Relaxed surfaces of Pt2CoAl (P4/mmm)

Miller indices refer to the conventional cell with roughly a = 3.9 Å, c = 3.6 Å. A slab's termination, or an adsorbate's site, needn't be the most stable one. Unless it was free, the lattice is the bulk crystal's, which may come from another functional.

A (111) slab (10 Al, 10 Co and 20 Pt atoms), relaxed in r2SCAN:
40
Lattice="5.5494 0 0 0 9.0689 0 0 0 22.9983" pbc="T T F"
Co 0 3.182 7.006
Co 2.775 7.716 7.006
Al 2.775 3.173 7.072
Al 0 7.707 7.072
Pt 1.385 0.928 7.203
Pt 4.164 0.928 7.203
Pt 1.39 5.462 7.203
Pt 4.16 5.462 7.203
Al 0 1.132 9.315
Co 2.775 1.158 9.34
Pt 1.379 3.409 9.28
Pt 4.171 3.409 9.28
Co 0 5.692 9.34
Al 2.775 5.666 9.315
Pt 1.396 7.943 9.28
Pt 4.153 7.943 9.28
Pt 1.387 1.708 11.499
Pt 4.162 1.708 11.499
Al 0 3.975 11.499
Co 2.775 3.975 11.499
Pt 1.387 6.242 11.499
Pt 4.162 6.242 11.499
Co 0 8.51 11.499
Al 2.775 8.51 11.499
Pt 1.396 0.007 13.718
Pt 4.153 0.007 13.718
Co 0 2.258 13.658
Al 2.775 2.284 13.683
Pt 1.379 4.542 13.718
Pt 4.171 4.542 13.718
Al 0 6.819 13.683
Co 2.775 6.793 13.658
Pt 1.39 2.488 15.796
Pt 4.16 2.488 15.796
Pt 1.385 7.023 15.796
Pt 4.164 7.023 15.796
Al 0 0.243 15.926
Al 2.775 4.778 15.926
Co 2.775 0.234 15.992
Co 0 4.768 15.992

A (212) slab (18 Al, 18 Co and 36 Pt atoms), relaxed in r2SCAN with the first 32 atoms held:
72
Lattice="8.6287 0 0 2.9812 10.2055 0 0 0 24.8808" pbc="T T F"
Co 3.569 1.975 10.246
Pt 4.314 4.526 10.246
Co 5.06 7.078 10.246
Pt 5.805 9.629 10.246
Pt 1.039 1.454 10.873
Al 1.785 4.005 10.873
Pt 2.53 6.556 10.873
Al 3.275 9.108 10.873
Co 7.138 0.932 11.5
Pt 7.883 3.484 11.5
Co 8.629 6.035 11.5
Pt 9.374 8.587 11.5
Pt 4.608 0.411 12.127
Al 5.354 2.963 12.127
Pt 6.099 5.514 12.127
Al 6.844 8.065 12.127
Pt 2.824 2.441 12.754
Co 3.569 4.993 12.754
Pt 4.314 7.544 12.754
Co 5.06 10.095 12.754
Al 8.923 1.92 13.381
Pt 9.668 4.471 13.381
Al 10.413 7.023 13.381
Pt 11.159 9.574 13.381
Pt 6.393 1.399 14.008
Co 7.138 3.95 14.008
Pt 7.883 6.501 14.008
Co 8.629 9.053 14.008
Al 3.863 0.877 14.635
Pt 4.608 3.429 14.635
Al 5.354 5.98 14.635
Pt 6.099 8.531 14.635
Al 6.617 1.849 7.242
Al 8.108 6.951 7.242
Pt 7.34 4.344 7.316
Pt 8.831 9.447 7.316
Co 4.873 3.918 7.688
Co 6.363 9.021 7.688
Pt 4.159 1.369 7.83
Pt 5.649 6.472 7.83
Al 1.706 0.89 8.355
Al 3.197 5.993 8.355
Pt 2.429 3.424 8.456
Pt 3.92 8.526 8.456
Pt 7.862 0.395 8.932
Co 8.618 2.88 8.889
Pt 9.352 5.498 8.932
Co 10.109 7.983 8.889
Al 6.836 5.05 9.642
Al 8.327 10.153 9.642
Pt 6.085 2.492 9.66
Pt 7.575 7.595 9.66
Pt 1.332 0.369 15.245
Co 2.101 2.906 15.203
Pt 2.823 5.471 15.245
Co 3.592 8.009 15.203
Pt 8.216 2.465 15.896
Al 8.926 5.05 15.938
Pt 9.706 7.568 15.896
Al 10.417 10.153 15.938
Pt 6.492 4.575 16.442
Pt 7.983 9.678 16.442
Co 5.768 2.008 16.587
Co 7.259 7.111 16.587
Pt 3.318 1.531 17.057
Al 4.074 4.065 17.14
Pt 4.809 6.634 17.057
Al 5.564 9.167 17.14
Pt 1.641 3.695 17.521
Pt 3.132 8.798 17.521
Co 0.87 1.111 17.678
Co 2.361 6.214 17.678

A (221) slab (18 Al, 18 Co and 36 Pt atoms, net moment 0.4 μB), relaxed in r2SCAN:
72
Lattice="5.5494 0 0 0 15.3814 0 0 0 25.8652" pbc="T T F"
Pt 1.397 0.137 7.254
Pt 4.153 0.137 7.254
Co 0 13.422 7.756
Al 2.775 13.419 7.802
Al 0 5.6 7.93
Co 2.775 5.746 7.855
Pt 1.397 3.576 8.42
Pt 4.153 3.576 8.42
Pt 1.382 11.362 8.462
Pt 4.167 11.362 8.462
Co 2.775 9.156 8.917
Co 0 1.408 9.024
Al 2.775 1.439 8.972
Al 0 9.193 8.997
Pt 1.368 7.05 9.549
Pt 4.182 7.05 9.549
Pt 1.388 14.598 9.788
Pt 4.162 14.598 9.788
Co 0 4.705 10.309
Al 2.775 4.739 10.272
Al 0 12.392 10.367
Co 2.775 12.392 10.39
Pt 1.388 2.496 11.01
Pt 4.161 2.496 11.01
Pt 1.396 10.173 11
Pt 4.153 10.173 11
Co 0 8.024 11.614
Al 2.775 7.989 11.584
Al 0 0.378 11.701
Co 2.775 0.371 11.711
Pt 1.385 5.84 12.199
Pt 4.165 5.84 12.199
Pt 1.387 13.563 12.307
Pt 4.163 13.563 12.307
Al 0 3.686 12.933
Co 2.775 3.686 12.933
Co 0 11.377 12.933
Al 2.775 11.377 12.933
Pt 1.387 9.191 13.558
Pt 4.163 9.191 13.558
Pt 1.385 1.533 13.667
Pt 4.165 1.533 13.667
Al 0 6.995 14.164
Co 2.775 7.001 14.154
Co 0 14.731 14.251
Al 2.775 14.765 14.281
Pt 1.388 4.877 14.856
Pt 4.161 4.877 14.856
Pt 1.396 12.581 14.865
Pt 4.153 12.581 14.865
Al 0 10.363 15.498
Co 2.775 10.363 15.476
Al 2.775 2.634 15.593
Co 0 2.668 15.557
Pt 1.388 8.156 16.077
Pt 4.162 8.156 16.077
Pt 1.368 0.323 16.316
Pt 4.182 0.323 16.316
Co 0 5.965 16.841
Al 2.775 5.934 16.894
Al 0 13.561 16.868
Co 2.775 13.598 16.948
Pt 1.397 3.797 17.445
Pt 4.153 3.797 17.445
Pt 1.382 11.392 17.404
Pt 4.167 11.392 17.404
Al 0 1.773 17.935
Co 2.775 1.627 18.01
Co 0 9.332 18.109
Al 2.775 9.336 18.063
Pt 1.397 7.235 18.612
Pt 4.153 7.235 18.612

A (101) slab (8 Al, 8 Co and 16 Pt atoms), relaxed in r2SCAN with the first 16 atoms held:
32
Lattice="6.6074 0 0 1.9466 6.3142 0 0 0 23.4855" pbc="T T F"
Co 0.384 0.283 9.757
Pt 2.522 1.862 9.757
Co 4.661 3.44 9.757
Pt 6.799 5.019 9.757
Pt 4.853 1.143 11.081
Al 6.991 2.722 11.081
Pt 2.522 4.3 11.081
Al 4.661 5.879 11.081
Pt 0.576 0.425 12.405
Co 2.714 2.004 12.405
Pt 4.853 3.582 12.405
Co 6.991 5.161 12.405
Al 5.045 1.285 13.728
Pt 7.183 2.864 13.728
Al 2.714 4.442 13.728
Pt 4.853 6.021 13.728
Co 2.214 1.635 7.16
Co 6.491 4.792 7.16
Pt 0.021 0.016 7.29
Pt 4.298 3.173 7.29
Al 4.614 0.968 8.381
Pt 6.787 2.571 8.42
Al 2.284 4.125 8.381
Pt 4.457 5.729 8.42
Co 0.816 0.602 15.141
Pt 2.9 2.141 15.134
Co 5.093 3.76 15.141
Pt 7.177 5.298 15.134
Pt 5.338 1.502 16.212
Pt 3.008 4.659 16.212
Al 7.408 3.03 16.268
Al 5.078 6.187 16.268
